Relaxed structures: Fm-3m Au(111) on Pnnm OsSb2(010)

8 cells of Au(111) on 3 of OsSb2(010), with [10-1] along [100]; the film is strained by +2.3% and −3.9% in the plane and +1.1% along its normal. The learned potential PET-MAD placed the film on the substrate, for up to three pairs of terminations. DFT then relaxed up to 6 Å on each side of the interface, with the rest of the substrate held and the rest of the film rigid, and the same atoms of each slab alone.

The interface (Au40Os21Sb42), relaxed in r2SCAN+rVV10:
103
Lattice="0 5.95 0 -9.6767 0 0 0 0 48" pbc="T T F"
Sb -8.068 4.148 7.048
Sb -4.842 4.148 7.048
Sb -1.617 4.148 7.048
Os -6.453 5.864 8.284
Os -3.227 5.864 8.284
Os -0.002 5.864 8.284
Sb -8.066 1.901 9.003
Sb -4.84 1.901 9.003
Sb -1.615 1.901 9.003
Sb -6.453 4.85 10.579
Sb -3.227 4.85 10.579
Sb -0.002 4.85 10.579
Os -8.067 2.957 11.482
Os -4.841 2.957 11.482
Os -1.616 2.957 11.482
Sb -6.451 1.079 12.436
Sb -3.226 1.079 12.436
Sb 0 1.079 12.436
Sb -8.064 4.054 13.891
Sb -4.838 4.054 13.891
Sb -1.613 4.054 13.891
Os -6.451 0 14.839
Os -3.226 0 14.839
Os 0 0 14.839
Sb -8.064 1.896 15.787
Sb -4.838 1.896 15.787
Sb -1.613 1.896 15.787
Sb -6.451 4.871 17.243
Sb -3.226 4.871 17.243
Sb 0 4.871 17.243
Os -8.064 2.975 18.191
Os -4.838 2.975 18.191
Os -1.613 2.975 18.191
Sb -6.451 1.079 19.139
Sb -3.226 1.079 19.139
Sb 0 1.079 19.139
Sb -8.064 4.054 20.594
Sb -4.838 4.054 20.594
Sb -1.613 4.054 20.594
Os -6.451 0 21.542
Os -3.226 0 21.542
Os 0 0 21.542
Sb -8.064 1.896 22.49
Sb -4.838 1.896 22.49
Sb -1.613 1.896 22.49
Sb -6.451 4.871 23.946
Sb -3.226 4.871 23.946
Sb 0 4.871 23.946
Os -8.065 2.981 24.893
Os -4.838 2.984 24.911
Os -1.616 2.984 24.91
Sb -6.447 1.082 25.838
Sb -3.228 1.084 25.849
Sb -0.008 1.083 25.837
Sb -8.066 4.153 27.223
Sb -4.835 4.12 27.294
Sb -1.622 4.122 27.293
Os -9.674 0.039 28.212
Os -6.46 0.038 28.213
Os -3.231 0.038 28.221
Sb -8.069 1.955 28.976
Sb -4.857 1.923 29.117
Sb -1.604 1.922 29.111
Au -8.081 4.84 30.485
Au -3.24 4.964 30.867
Au -0.736 0.269 31.248
Au -5.75 0.274 31.25
Au -5.68 3.467 31.294
Au -0.813 3.454 31.298
Au -3.247 1.957 31.449
Au -8.085 1.976 31.567
Au -8.811 0.397 33.723
Au -3.974 0.38 33.673
Au -1.541 1.891 33.708
Au -3.967 3.429 33.731
Au -6.413 4.876 33.677
Au -1.571 4.898 33.674
Au -6.356 1.899 33.753
Au -8.834 3.443 33.77
Au -7.079 0.422 36.107
Au -2.241 0.422 36.107
Au -9.498 1.91 36.107
Au -4.66 1.91 36.107
Au -7.079 3.397 36.107
Au -2.241 3.397 36.107
Au -9.498 4.885 36.107
Au -4.66 4.885 36.107
Au -5.458 0.417 38.506
Au -0.62 0.417 38.506
Au -7.877 1.905 38.506
Au -3.039 1.905 38.506
Au -5.458 3.392 38.506
Au -0.62 3.392 38.506
Au -7.877 4.88 38.506
Au -3.039 4.88 38.506
Au -8.669 0.417 40.967
Au -3.831 0.417 40.967
Au -6.25 1.905 40.967
Au -1.411 1.905 40.967
Au -8.669 3.392 40.967
Au -3.831 3.392 40.967
Au -6.25 4.88 40.967
Au -1.411 4.88 40.967

The strained slab of Fm-3m Au(111) alone (Au40), relaxed in r2SCAN+rVV10:
40
Lattice="0 5.95 0 -9.6767 0 0 0 0 23.04" pbc="T T F"
Au -5.704 0.425 6.73
Au -0.865 0.425 6.731
Au -8.123 1.913 6.731
Au -3.285 1.912 6.73
Au -5.704 3.4 6.73
Au -0.866 3.4 6.73
Au -8.123 4.887 6.731
Au -3.285 4.887 6.73
Au -8.865 0.422 9.149
Au -4.026 0.422 9.149
Au -6.446 1.909 9.149
Au -1.607 1.91 9.149
Au -8.865 3.397 9.149
Au -4.027 3.397 9.149
Au -6.446 4.884 9.149
Au -1.607 4.884 9.149
Au -7.189 0.418 11.523
Au -2.351 0.418 11.523
Au -9.608 1.906 11.523
Au -4.77 1.906 11.523
Au -7.189 3.393 11.523
Au -2.351 3.393 11.523
Au -9.608 4.881 11.523
Au -4.77 4.881 11.523
Au -5.568 0.413 13.922
Au -0.73 0.413 13.922
Au -7.987 1.901 13.922
Au -3.149 1.901 13.922
Au -5.568 3.388 13.922
Au -0.73 3.388 13.922
Au -7.987 4.876 13.922
Au -3.149 4.876 13.922
Au -8.779 0.414 16.383
Au -3.941 0.414 16.383
Au -6.36 1.901 16.383
Au -1.522 1.901 16.383
Au -8.779 3.389 16.383
Au -3.941 3.389 16.383
Au -6.36 4.876 16.383
Au -1.522 4.876 16.383
